Relaxed structures from a DFT study of a neutral Mg atom on In's site in H-covered InP(001)-2×2

They can include metastable forms and reference structures, such as a clean host or a free molecule. Learned potentials proposed many of the starting structures, and made any amorphous part.

A slab (H16In55MgP64), relaxed in r2SCAN+rVV10 with the first 28 atoms held:
136
Lattice="11.7716 0 0 0 11.7716 0 0 0 35" pbc="T T F"
H 0.703 0.703 6
H 6.588 0.703 6
H 2.24 2.24 6
H 8.126 2.24 6
H 5.183 5.183 6
H 11.069 5.183 6
H 0.703 6.588 6
H 6.588 6.588 6
H 2.24 8.126 6
H 8.126 8.126 6
H 5.183 11.069 6
H 11.069 11.069 6
P 1.472 1.472 6.929
P 7.357 1.472 6.929
P 4.414 4.414 6.929
P 10.3 4.414 6.929
P 1.472 7.357 6.929
P 7.357 7.357 6.929
P 4.414 10.3 6.929
P 10.3 10.3 6.929
In 2.943 0 8.4
In 8.829 0 8.4
In 0 2.943 8.4
In 5.886 2.943 8.4
In 2.943 5.886 8.4
In 8.829 5.886 8.4
In 0 8.829 8.4
In 5.886 8.829 8.4
P 4.409 1.506 9.873
P 10.288 1.512 9.873
P 1.505 4.409 9.872
P 7.398 4.402 9.872
P 4.402 7.398 9.873
P 10.295 7.391 9.873
P 1.512 10.288 9.872
P 7.391 10.295 9.872
In 0.032 0.032 11.301
In 5.918 0.032 11.322
In 0.032 5.918 11.322
In 5.918 5.917 11.301
In 3.009 3.01 11.371
In 8.895 3.01 11.39
In 3.009 8.896 11.39
In 8.895 8.895 11.371
P 1.508 1.508 12.78
P 7.395 1.508 12.811
P 4.476 4.475 12.825
P 1.508 7.395 12.81
P 7.393 7.394 12.78
P 10.362 10.361 12.824
P 10.361 4.476 12.854
P 4.475 10.362 12.854
In 8.878 0.046 14.289
In 2.971 0.068 14.288
In 0.065 2.969 14.288
In 5.931 2.99 14.29
In 2.991 5.932 14.289
In 8.856 5.952 14.288
In 0.045 8.876 14.289
In 5.95 8.855 14.288
P 4.44 1.54 15.763
P 10.363 1.502 15.762
P 1.539 4.44 15.758
P 7.388 4.477 15.76
P 4.476 7.389 15.762
P 10.325 7.425 15.762
P 7.426 10.325 15.758
P 1.503 10.364 15.758
In 5.934 0.043 17.178
In 8.878 2.994 17.188
In 0.044 5.927 17.178
In 2.992 8.883 17.187
In 0.048 0.044 17.276
In 2.992 2.997 17.284
In 5.93 5.929 17.277
In 8.876 8.878 17.284
P 7.401 1.52 18.634
P 10.352 4.459 18.642
P 1.515 7.405 18.629
P 4.467 10.348 18.64
P 1.52 1.518 18.767
P 4.461 4.465 18.775
P 7.403 7.4 18.767
P 10.348 10.35 18.77
In 3.052 0.019 20.173
In 8.837 0.101 20.171
In 5.971 2.939 20.178
In 0.003 3.026 20.179
In 8.918 5.884 20.174
In 2.945 5.99 20.173
In 0.084 8.824 20.17
In 5.884 8.909 20.176
P 7.475 4.385 21.639
P 1.448 4.538 21.636
P 1.6 10.274 21.618
P 7.325 10.428 21.627
P 4.535 1.451 21.668
P 10.268 1.598 21.66
P 10.418 7.324 21.65
P 4.386 7.476 21.662
In 0.066 0.042 22.896
In 3.016 3.045 22.94
In 5.902 5.89 22.934
In 8.858 8.881 22.897
In 5.98 0.066 23.308
In 8.828 2.974 23.313
In 0.053 5.917 23.292
In 2.975 8.896 23.29
P 1.511 1.545 24.294
P 7.381 7.409 24.293
P 10.38 10.314 24.284
P 4.547 4.382 24.386
P 4.453 10.374 24.849
P 7.393 1.525 24.906
P 10.319 4.471 24.858
P 1.533 7.388 24.854
In 9.14 11.751 25.947
In 2.941 0.365 26.019
In 0.093 2.744 26.015
In 3.284 5.84 26.002
In 8.75 6.184 26.034
In 5.977 8.633 26.011
In 11.572 8.918 26.018
Mg 5.7 3.036 26.161
P 8.174 9.589 27.202
P 0.757 11.113 27.205
P 2.255 3.692 27.255
P 6.611 5.251 27.314
P 10.969 0.862 27.56
P 5.072 6.811 27.608
P 9.703 8.041 27.578
P 3.751 2.156 27.658
H 7.844 9.95 28.531
H 1.098 10.788 28.541
H 1.89 4.093 28.564
H 7.063 5.13 28.652

A slab (H16In55MgP64), relaxed in r2SCAN+rVV10 with the first 28 atoms held:
136
Lattice="11.7716 0 0 0 11.7716 0 0 0 35" pbc="T T F"
H 0.703 0.703 6
H 6.588 0.703 6
H 2.24 2.24 6
H 8.126 2.24 6
H 5.183 5.183 6
H 11.069 5.183 6
H 0.703 6.588 6
H 6.588 6.588 6
H 2.24 8.126 6
H 8.126 8.126 6
H 5.183 11.069 6
H 11.069 11.069 6
P 1.472 1.472 6.929
P 7.357 1.472 6.929
P 4.414 4.414 6.929
P 10.3 4.414 6.929
P 1.472 7.357 6.929
P 7.357 7.357 6.929
P 4.414 10.3 6.929
P 10.3 10.3 6.929
In 2.943 0 8.4
In 8.829 0 8.4
In 0 2.943 8.4
In 5.886 2.943 8.4
In 2.943 5.886 8.4
In 8.829 5.886 8.4
In 0 8.829 8.4
In 5.886 8.829 8.4
P 4.41 1.504 9.872
P 10.288 1.512 9.871
P 1.504 4.41 9.871
P 7.398 4.402 9.871
P 4.402 7.398 9.871
P 10.296 7.39 9.872
P 1.512 10.288 9.871
P 7.39 10.296 9.871
In 0.031 0.03 11.302
In 5.917 0.031 11.325
In 0.031 5.917 11.325
In 5.917 5.916 11.301
In 3.007 3.007 11.37
In 8.893 3.007 11.39
In 3.007 8.894 11.39
In 8.892 8.892 11.37
P 1.506 1.506 12.779
P 7.393 1.508 12.811
P 4.474 4.474 12.822
P 1.507 7.393 12.811
P 7.391 7.391 12.78
P 10.359 10.359 12.821
P 10.359 4.473 12.853
P 4.473 10.359 12.853
In 8.876 0.043 14.289
In 2.969 0.066 14.289
In 0.064 2.967 14.289
In 5.929 2.99 14.291
In 2.992 5.931 14.29
In 8.853 5.949 14.291
In 0.041 8.874 14.29
In 5.947 8.85 14.29
P 4.437 1.54 15.76
P 10.36 1.501 15.76
P 1.541 4.436 15.755
P 7.384 4.477 15.762
P 4.476 7.385 15.766
P 10.321 7.424 15.76
P 7.424 10.32 15.755
P 1.5 10.361 15.756
In 5.93 0.039 17.172
In 8.875 2.992 17.19
In 0.045 5.926 17.172
In 2.988 8.879 17.19
In 0.044 0.041 17.274
In 2.996 3 17.288
In 5.929 5.927 17.289
In 8.867 8.871 17.288
P 7.397 1.512 18.628
P 10.35 4.465 18.635
P 1.513 7.396 18.629
P 4.465 10.348 18.635
P 1.516 1.518 18.76
P 4.461 4.461 18.785
P 7.4 7.401 18.778
P 10.344 10.345 18.767
In 3.042 0.012 20.164
In 8.831 0.096 20.166
In 5.999 2.951 20.187
In 11.768 3.028 20.167
In 8.908 5.865 20.188
In 2.965 6.012 20.189
In 0.081 8.816 20.164
In 5.852 8.894 20.189
P 7.463 4.398 21.649
P 1.447 4.533 21.625
P 1.586 10.275 21.617
P 7.328 10.415 21.625
P 4.529 1.451 21.655
P 10.276 1.586 21.654
P 10.411 7.333 21.655
P 4.401 7.46 21.684
In 0.056 0.032 22.893
In 2.99 3.016 22.93
Mg 5.943 5.917 22.889
In 8.846 8.872 22.93
In 2.984 8.879 23.247
In 5.944 0.032 23.272
In 8.847 3.016 23.255
In 0.058 5.917 23.272
P 1.515 1.512 24.304
P 4.492 4.476 24.279
P 7.385 7.37 24.278
P 10.35 10.347 24.305
P 1.521 7.404 24.849
P 4.458 10.341 24.85
P 7.402 1.52 24.855
P 10.342 4.46 24.856
In 2.931 0.303 26.012
In 0.107 2.732 26.01
In 5.644 3.056 25.995
In 3.264 5.849 25.981
In 8.806 6.218 25.994
In 6.013 8.598 25.981
In 11.56 8.93 26.012
In 9.13 11.755 26.011
P 2.283 3.687 27.243
P 6.634 5.228 27.234
P 8.175 9.579 27.243
P 0.752 11.11 27.232
P 10.983 0.879 27.592
P 3.818 2.145 27.61
P 5.094 6.768 27.589
P 9.717 8.044 27.61
H 1.931 4.016 28.575
H 6.968 4.895 28.57
H 7.847 9.931 28.575
H 1.089 10.774 28.566

A slab (H16In55MgP64), relaxed in r2SCAN+rVV10 with the first 28 atoms held:
136
Lattice="11.7716 0 0 0 11.7716 0 0 0 35" pbc="T T F"
H 0.703 0.703 6
H 6.588 0.703 6
H 2.24 2.24 6
H 8.126 2.24 6
H 5.183 5.183 6
H 11.069 5.183 6
H 0.703 6.588 6
H 6.588 6.588 6
H 2.24 8.126 6
H 8.126 8.126 6
H 5.183 11.069 6
H 11.069 11.069 6
P 1.472 1.472 6.929
P 7.357 1.472 6.929
P 4.414 4.414 6.929
P 10.3 4.414 6.929
P 1.472 7.357 6.929
P 7.357 7.357 6.929
P 4.414 10.3 6.929
P 10.3 10.3 6.929
In 2.943 0 8.4
In 8.829 0 8.4
In 0 2.943 8.4
In 5.886 2.943 8.4
In 2.943 5.886 8.4
In 8.829 5.886 8.4
In 0 8.829 8.4
In 5.886 8.829 8.4
P 4.41 1.504 9.871
P 10.289 1.511 9.871
P 1.504 4.41 9.871
P 7.397 4.403 9.871
P 4.403 7.397 9.871
P 10.296 7.39 9.871
P 1.511 10.289 9.871
P 7.39 10.296 9.871
In 0.031 0.03 11.304
In 5.917 0.031 11.325
In 0.03 5.916 11.325
In 5.916 5.916 11.304
In 3.006 3.006 11.371
In 8.893 3.007 11.388
In 3.007 8.893 11.388
In 8.892 8.892 11.371
P 1.506 1.506 12.781
P 7.394 1.508 12.81
P 4.473 4.473 12.824
P 1.507 7.393 12.808
P 7.392 7.392 12.782
P 10.359 10.359 12.824
P 10.358 4.472 12.852
P 4.473 10.359 12.851
In 8.877 0.046 14.291
In 2.97 0.064 14.289
In 0.06 2.966 14.29
In 5.93 2.989 14.291
In 2.988 5.93 14.289
In 8.854 5.947 14.291
In 0.042 8.872 14.29
In 5.948 8.855 14.289
P 4.441 1.536 15.76
P 10.36 1.5 15.766
P 1.534 4.439 15.755
P 7.386 4.475 15.763
P 4.473 7.387 15.76
P 10.325 7.42 15.76
P 7.422 10.326 15.755
P 1.501 10.36 15.757
In 5.935 0.045 17.184
In 8.875 2.992 17.197
In 0.039 5.921 17.184
In 2.989 8.878 17.188
In 0.046 0.038 17.279
In 2.988 2.992 17.276
In 5.926 5.929 17.279
In 8.875 8.878 17.276
P 7.401 1.514 18.642
P 10.347 4.46 18.649
P 1.514 7.4 18.634
P 4.462 10.347 18.641
P 1.521 1.517 18.76
P 4.453 4.459 18.766
P 7.402 7.408 18.759
P 10.344 10.34 18.766
In 3.042 0.014 20.172
In 8.866 0.116 20.181
In 5.989 2.968 20.179
In 11.748 2.993 20.181
In 8.891 5.875 20.179
In 2.945 5.978 20.173
In 0.079 8.817 20.171
In 5.886 8.914 20.173
P 7.504 4.357 21.646
P 1.432 4.53 21.627
P 1.591 10.271 21.628
P 7.332 10.429 21.628
P 4.542 1.448 21.656
P 10.247 1.615 21.68
P 10.413 7.32 21.656
P 4.388 7.473 21.662
In 0.036 0.052 22.871
In 2.977 2.999 22.905
In 5.964 5.896 22.872
In 8.863 8.885 22.905
In 5.967 0.053 23.302
Mg 8.858 3.004 23.314
In 0.037 5.894 23.302
In 2.973 8.889 23.28
P 1.506 1.519 24.309
P 4.471 4.454 24.311
P 7.406 7.39 24.31
P 10.343 10.355 24.31
P 7.405 1.524 24.874
P 10.336 4.457 24.874
P 1.517 7.404 24.853
P 4.458 10.345 24.854
In 2.924 0.311 26.014
In 0.095 2.753 26.017
In 5.68 3.025 26.024
In 3.25 5.865 26.01
In 8.836 6.184 26.023
In 5.996 8.612 26.01
In 11.552 8.937 26.014
In 9.109 11.766 26.018
P 2.283 3.693 27.24
P 6.638 5.223 27.234
P 8.168 9.579 27.24
P 0.75 11.112 27.231
P 10.982 0.88 27.59
P 3.818 2.154 27.604
P 5.096 6.765 27.594
P 9.708 8.044 27.604
H 1.948 4.045 28.571
H 6.97 4.892 28.571
H 7.818 9.915 28.571
H 1.09 10.773 28.563

A slab (H16In55MgP64), relaxed in r2SCAN+rVV10 with the first 28 atoms held:
136
Lattice="11.7716 0 0 0 11.7716 0 0 0 35" pbc="T T F"
H 0.703 0.703 6
H 6.588 0.703 6
H 2.24 2.24 6
H 8.126 2.24 6
H 5.183 5.183 6
H 11.069 5.183 6
H 0.703 6.588 6
H 6.588 6.588 6
H 2.24 8.126 6
H 8.126 8.126 6
H 5.183 11.069 6
H 11.069 11.069 6
P 1.472 1.472 6.929
P 7.357 1.472 6.929
P 4.414 4.414 6.929
P 10.3 4.414 6.929
P 1.472 7.357 6.929
P 7.357 7.357 6.929
P 4.414 10.3 6.929
P 10.3 10.3 6.929
In 2.943 0 8.4
In 8.829 0 8.4
In 0 2.943 8.4
In 5.886 2.943 8.4
In 2.943 5.886 8.4
In 8.829 5.886 8.4
In 0 8.829 8.4
In 5.886 8.829 8.4
P 4.412 1.503 9.869
P 10.289 1.51 9.87
P 1.503 4.411 9.87
P 7.396 4.403 9.869
P 4.404 7.396 9.87
P 10.297 7.388 9.869
P 1.51 10.289 9.868
P 7.388 10.297 9.87
In 0.029 0.028 11.306
In 5.915 0.03 11.33
In 0.027 5.913 11.328
In 5.912 5.911 11.307
In 3.004 3.003 11.369
In 8.886 3.001 11.39
In 3.003 8.89 11.389
In 8.887 8.887 11.369
P 1.507 1.503 12.777
P 7.39 1.505 12.815
P 4.47 4.468 12.823
P 10.352 4.47 12.849
P 1.504 7.39 12.809
P 7.39 7.387 12.777
P 4.468 10.358 12.849
P 10.355 10.354 12.819
In 8.873 0.037 14.295
In 2.97 0.066 14.296
In 0.058 2.963 14.285
In 5.923 2.984 14.303
In 2.985 5.925 14.294
In 8.844 5.94 14.296
In 5.943 8.848 14.285
In 0.037 8.87 14.291
P 4.434 1.532 15.771
P 10.363 1.497 15.756
P 1.53 4.43 15.752
P 7.381 4.471 15.768
P 4.473 7.384 15.756
P 10.318 7.417 15.759
P 7.417 10.312 15.751
P 1.496 10.359 15.755
In 5.954 0.049 17.191
In 8.855 2.958 17.198
In 0.036 5.916 17.176
In 2.988 8.875 17.184
In 0.041 0.04 17.278
In 3 3.015 17.298
In 5.896 5.905 17.292
In 8.866 8.869 17.285
P 7.367 1.538 18.647
P 10.336 4.453 18.634
P 1.501 7.405 18.627
P 4.458 10.346 18.634
P 1.52 1.509 18.764
P 4.466 4.445 18.792
P 7.397 7.386 18.764
P 10.337 10.345 18.771
In 8.804 0.116 20.136
In 2.951 5.969 20.132
In 3.052 0.013 20.187
Mg 5.957 2.935 20.167
In 11.763 3.018 20.162
In 8.906 5.868 20.188
In 0.074 8.821 20.162
In 5.878 8.904 20.163
P 4.555 1.441 21.64
P 7.467 4.348 21.607
P 1.447 4.526 21.622
P 1.588 10.259 21.624
P 7.324 10.418 21.623
P 10.262 1.583 21.652
P 10.418 7.322 21.654
P 4.383 7.459 21.651
In 0.051 0.031 22.893
In 2.992 2.965 22.876
In 5.963 5.894 22.876
In 8.856 8.878 22.894
In 5.912 0.031 23.266
In 8.849 3.024 23.266
In 0.06 5.904 23.276
In 2.977 8.876 23.275
P 1.502 1.521 24.306
P 4.453 4.455 24.293
P 7.387 7.404 24.306
P 10.34 10.34 24.303
P 7.399 1.509 24.843
P 10.345 4.457 24.865
P 1.513 7.395 24.856
P 4.451 10.333 24.865
In 2.913 0.301 26.012
In 0.101 2.724 26.029
In 5.668 3.045 26.003
In 3.248 5.856 26.014
In 8.803 6.191 26.013
In 5.987 8.609 26.029
In 11.552 8.934 26.018
In 9.124 11.751 26.015
P 2.278 3.69 27.225
P 6.638 5.211 27.219
P 8.159 9.583 27.227
P 0.747 11.103 27.225
P 10.969 0.873 27.591
P 3.825 2.144 27.581
P 5.091 6.753 27.59
P 9.704 8.034 27.586
H 1.949 4.029 28.56
H 6.979 4.871 28.551
H 7.831 9.924 28.562
H 1.085 10.763 28.557

A slab (H16In55MgP64), relaxed in r2SCAN+rVV10 with the first 28 atoms held:
136
Lattice="11.7716 0 0 0 11.7716 0 0 0 35" pbc="T T F"
H 0.703 0.703 6
H 6.588 0.703 6
H 2.24 2.24 6
H 8.126 2.24 6
H 5.183 5.183 6
H 11.069 5.183 6
H 0.703 6.588 6
H 6.588 6.588 6
H 2.24 8.126 6
H 8.126 8.126 6
H 5.183 11.069 6
H 11.069 11.069 6
P 1.472 1.472 6.929
P 7.357 1.472 6.929
P 4.414 4.414 6.929
P 10.3 4.414 6.929
P 1.472 7.357 6.929
P 7.357 7.357 6.929
P 4.414 10.3 6.929
P 10.3 10.3 6.929
In 2.943 0 8.4
In 8.829 0 8.4
In 0 2.943 8.4
In 5.886 2.943 8.4
In 2.943 5.886 8.4
In 8.829 5.886 8.4
In 0 8.829 8.4
In 5.886 8.829 8.4
P 4.411 1.503 9.867
P 10.291 1.508 9.868
P 1.503 4.411 9.866
P 7.394 4.405 9.869
P 4.405 7.394 9.87
P 10.296 7.388 9.867
P 1.509 10.291 9.868
P 7.389 10.296 9.866
In 0.025 0.025 11.309
In 5.911 0.025 11.324
In 0.025 5.911 11.324
In 5.911 5.911 11.317
In 3.003 3.003 11.372
In 8.885 2.998 11.39
In 2.998 8.885 11.39
In 8.878 8.878 11.372
P 1.502 1.502 12.779
P 7.386 1.497 12.804
P 4.465 4.465 12.826
P 10.356 4.467 12.843
P 1.497 7.386 12.804
P 7.387 7.387 12.789
P 10.35 10.35 12.817
P 4.467 10.356 12.843
In 8.863 0.031 14.29
In 2.965 0.057 14.289
In 0.056 2.964 14.289
In 5.946 2.995 14.3
In 2.996 5.948 14.3
In 8.831 5.911 14.301
In 5.91 8.83 14.301
In 0.029 8.861 14.289
P 4.431 1.536 15.756
P 10.354 1.489 15.757
P 1.536 4.43 15.753
P 7.356 4.486 15.771
P 4.486 7.357 15.774
P 10.308 7.412 15.756
P 7.413 10.307 15.753
P 1.489 10.355 15.753
In 8.847 2.998 17.147
In 2.995 8.851 17.147
In 5.92 0.031 17.169
In 0.034 5.916 17.169
In 0.034 0.031 17.268
In 2.996 2.999 17.298
Mg 5.919 5.916 17.274
In 8.848 8.85 17.298
P 7.391 1.512 18.624
P 10.329 4.45 18.63
P 1.513 7.391 18.624
P 4.451 10.329 18.63
P 7.377 7.376 18.749
P 1.504 1.504 18.759
P 4.466 4.464 18.755
P 10.338 10.338 18.764
In 5.934 2.937 20.143
In 2.95 5.945 20.143
In 8.901 5.909 20.143
In 5.898 8.889 20.143
In 8.819 0.09 20.153
In 11.754 3.02 20.153
In 0.078 8.807 20.153
In 3.032 11.765 20.153
P 10.259 1.582 21.649
P 7.47 4.371 21.611
P 1.424 4.527 21.627
P 4.373 7.468 21.638
P 1.584 10.257 21.621
P 7.314 10.417 21.627
P 4.526 1.425 21.655
P 10.416 7.315 21.655
In 0.045 0.024 22.892
In 2.967 2.987 22.888
In 5.93 5.91 22.879
In 8.855 8.874 22.888
In 5.935 0.021 23.286
In 8.845 2.997 23.275
In 0.049 5.907 23.286
In 2.971 8.872 23.274
P 1.506 1.506 24.301
P 4.451 4.45 24.296
P 7.391 7.391 24.295
P 10.335 10.335 24.301
P 7.394 1.509 24.856
P 10.332 4.448 24.857
P 1.51 7.394 24.856
P 4.448 10.332 24.857
In 2.911 0.294 26.021
In 0.101 2.718 26.021
In 5.662 3.046 26.019
In 3.24 5.854 26.019
In 8.796 6.182 26.018
In 5.988 8.602 26.019
In 11.549 8.931 26.021
In 9.125 11.741 26.022
P 2.266 3.691 27.214
P 6.634 5.208 27.215
P 8.151 9.577 27.214
P 0.748 11.094 27.217
P 10.97 0.873 27.58
P 3.816 2.141 27.577
P 5.084 6.758 27.578
P 9.701 8.026 27.577
H 1.931 4.029 28.547
H 6.971 4.871 28.548
H 7.814 9.912 28.547
H 1.085 10.758 28.551

A slab (H16In55MgP64), relaxed in r2SCAN+rVV10 with the first 28 atoms held:
136
Lattice="11.7716 0 0 0 11.7716 0 0 0 35" pbc="T T F"
H 0.703 0.703 6
H 6.588 0.703 6
H 2.24 2.24 6
H 8.126 2.24 6
H 5.183 5.183 6
H 11.069 5.183 6
H 0.703 6.588 6
H 6.588 6.588 6
H 2.24 8.126 6
H 8.126 8.126 6
H 5.183 11.069 6
H 11.069 11.069 6
P 1.472 1.472 6.929
P 7.357 1.472 6.929
P 4.414 4.414 6.929
P 10.3 4.414 6.929
P 1.472 7.357 6.929
P 7.357 7.357 6.929
P 4.414 10.3 6.929
P 10.3 10.3 6.929
In 2.943 0 8.4
In 8.829 0 8.4
In 0 2.943 8.4
In 5.886 2.943 8.4
In 2.943 5.886 8.4
In 8.829 5.886 8.4
In 0 8.829 8.4
In 5.886 8.829 8.4
P 4.415 1.499 9.867
P 10.289 1.51 9.87
P 1.499 4.414 9.866
P 7.396 4.404 9.87
P 4.405 7.395 9.868
P 10.3 7.384 9.866
P 1.509 10.29 9.867
P 7.385 10.301 9.866
In 0.025 0.024 11.31
In 5.918 0.032 11.336
In 0.019 5.905 11.335
In 5.911 5.911 11.31
In 2.997 2.997 11.361
In 8.885 2.999 11.397
In 2.999 8.885 11.387
In 8.883 8.883 11.361
P 1.505 1.503 12.774
P 7.389 1.503 12.821
P 4.461 4.462 12.812
P 1.501 7.387 12.808
P 7.389 7.391 12.774
P 10.348 10.346 12.812
P 4.467 10.353 12.847
P 10.351 4.465 12.859
In 8.895 0.048 14.304
In 2.963 0.059 14.288
In 0.039 2.931 14.303
In 5.933 3.008 14.304
In 2.979 5.915 14.288
In 8.818 5.926 14.303
In 5.943 8.847 14.288
In 0.028 8.864 14.288
P 4.436 1.528 15.756
P 10.337 1.509 15.776
P 1.522 4.429 15.752
P 7.394 4.451 15.772
P 4.464 7.379 15.755
P 10.315 7.408 15.756
P 1.493 10.35 15.751
P 7.414 10.321 15.753
In 0.019 0.046 17.241
In 5.934 0.045 17.194
Mg 8.863 2.98 17.169
In 0.018 5.901 17.193
In 5.935 5.901 17.241
In 2.978 8.867 17.173
In 2.979 2.981 17.273
In 8.865 8.867 17.273
P 7.409 1.525 18.603
P 10.315 4.43 18.607
P 1.507 7.393 18.624
P 4.447 10.333 18.63
P 1.499 1.506 18.758
P 4.456 4.45 18.764
P 7.391 7.385 18.758
P 10.336 10.342 18.764
In 8.795 0.101 20.137
In 5.974 2.898 20.138
In 11.742 3.043 20.137
In 8.94 5.868 20.138
In 3.025 0.001 20.153
In 2.939 5.968 20.153
In 0.07 8.813 20.152
In 5.875 8.899 20.153
P 10.259 1.582 21.637
P 7.468 4.372 21.609
P 1.434 4.524 21.625
P 4.375 7.466 21.649
P 1.581 10.259 21.621
P 7.317 10.407 21.625
P 4.52 1.432 21.653
P 10.408 7.321 21.653
In 0.038 0.03 22.885
In 2.968 2.988 22.897
In 5.935 5.905 22.885
In 8.854 8.873 22.898
In 5.932 0.019 23.277
In 8.85 2.991 23.266
In 0.05 5.909 23.276
In 2.965 8.877 23.279
P 1.502 1.504 24.3
P 4.452 4.45 24.301
P 7.39 7.388 24.301
P 10.336 10.338 24.301
P 7.393 1.507 24.849
P 10.334 4.449 24.85
P 1.508 7.393 24.855
P 4.448 10.334 24.856
In 2.909 0.295 26.021
In 0.099 2.719 26.02
In 5.664 3.044 26.02
In 3.24 5.854 26.021
In 8.798 6.179 26.02
In 5.987 8.602 26.021
In 11.548 8.932 26.021
In 9.123 11.742 26.02
P 2.265 3.691 27.213
P 6.636 5.206 27.218
P 8.151 9.577 27.213
P 0.746 11.096 27.218
P 10.967 0.875 27.58
P 3.816 2.14 27.577
P 5.085 6.756 27.581
P 9.701 8.026 27.576
H 1.931 4.028 28.547
H 7.815 9.912 28.547
H 6.972 4.87 28.552
H 1.082 10.76 28.552

A slab (H16In55MgP64), relaxed in r2SCAN+rVV10 with the first 28 atoms held:
136
Lattice="11.7716 0 0 0 11.7716 0 0 0 35" pbc="T T F"
H 0.703 0.703 6
H 6.588 0.703 6
H 2.24 2.24 6
H 8.126 2.24 6
H 5.183 5.183 6
H 11.069 5.183 6
H 0.703 6.588 6
H 6.588 6.588 6
H 2.24 8.126 6
H 8.126 8.126 6
H 5.183 11.069 6
H 11.069 11.069 6
P 1.472 1.472 6.929
P 7.357 1.472 6.929
P 4.414 4.414 6.929
P 10.3 4.414 6.929
P 1.472 7.357 6.929
P 7.357 7.357 6.929
P 4.414 10.3 6.929
P 10.3 10.3 6.929
In 2.943 0 8.4
In 8.829 0 8.4
In 0 2.943 8.4
In 5.886 2.943 8.4
In 2.943 5.886 8.4
In 8.829 5.886 8.4
In 0 8.829 8.4
In 5.886 8.829 8.4
P 4.413 1.498 9.869
P 10.294 1.509 9.863
P 1.497 4.412 9.863
P 7.394 4.408 9.868
P 4.405 7.397 9.862
P 10.301 7.384 9.866
P 1.507 10.292 9.867
P 7.384 10.295 9.861
In 0.023 0.027 11.308
In 5.934 0.037 11.34
In 0.02 5.902 11.331
In 5.881 5.892 11.317
In 3.01 3.016 11.373
In 8.861 2.969 11.393
In 2.997 8.882 11.384
In 8.874 8.876 11.363
P 1.505 1.499 12.775
P 7.366 1.513 12.82
P 4.484 4.44 12.829
P 10.337 4.46 12.842
P 1.497 7.385 12.807
P 7.382 7.377 12.774
P 10.349 10.343 12.811
P 4.46 10.355 12.842
In 8.846 0.043 14.249
In 2.995 5.895 14.25
In 2.97 0.066 14.304
In 0.047 2.956 14.277
Mg 5.913 2.97 14.276
In 8.823 5.92 14.302
In 5.933 8.841 14.277
In 0.027 8.86 14.278
P 4.437 1.544 15.735
P 10.338 1.487 15.748
P 1.529 4.425 15.745
P 7.348 4.448 15.728
P 4.461 7.366 15.749
P 1.481 10.347 15.747
P 7.407 10.319 15.745
P 10.31 7.411 15.751
In 5.886 0.041 17.143
In 8.842 3.004 17.148
In 0.03 5.907 17.156
In 5.94 5.9 17.244
In 2.976 8.86 17.163
In 0.023 0.032 17.256
In 2.983 2.948 17.25
In 8.852 8.866 17.261
P 7.385 1.5 18.608
P 10.334 4.442 18.627
P 1.5 7.385 18.619
P 4.447 10.325 18.628
P 4.443 4.446 18.748
P 1.492 1.501 18.76
P 7.383 7.391 18.759
P 10.328 10.332 18.759
In 8.811 0.087 20.146
In 5.954 2.921 20.138
In 8.909 5.878 20.147
In 2.936 5.962 20.146
In 0.069 8.806 20.15
In 3.02 11.761 20.147
In 11.749 3.011 20.158
In 5.864 8.896 20.158
P 4.519 1.426 21.639
P 10.249 1.575 21.647
P 7.462 4.366 21.612
P 1.426 4.522 21.619
P 10.404 7.312 21.645
P 4.365 7.459 21.647
P 1.576 10.252 21.618
P 7.31 10.409 21.619
In 0.036 0.019 22.89
In 2.964 2.981 22.889
In 5.924 5.902 22.889
In 8.848 8.869 22.89
In 5.926 0.019 23.278
In 8.841 2.988 23.279
In 0.043 5.903 23.28
In 2.958 8.871 23.28
P 1.5 1.501 24.294
P 4.444 4.442 24.297
P 7.385 7.386 24.293
P 10.329 10.329 24.297
P 10.328 4.445 24.849
P 4.442 10.331 24.849
P 7.385 1.502 24.851
P 1.5 7.387 24.852
In 2.903 0.29 26.02
In 0.096 2.714 26.018
In 5.656 3.041 26.023
In 3.231 5.847 26.02
In 8.789 6.176 26.019
In 5.982 8.599 26.018
In 11.541 8.927 26.023
In 9.116 11.734 26.02
P 2.256 3.688 27.205
P 6.63 5.201 27.206
P 8.141 9.574 27.205
P 0.743 11.088 27.206
P 10.961 0.87 27.568
P 3.809 2.134 27.57
P 5.076 6.755 27.568
P 9.694 8.021 27.57
H 1.92 4.024 28.538
H 6.966 4.868 28.54
H 7.805 9.91 28.538
H 1.079 10.754 28.54
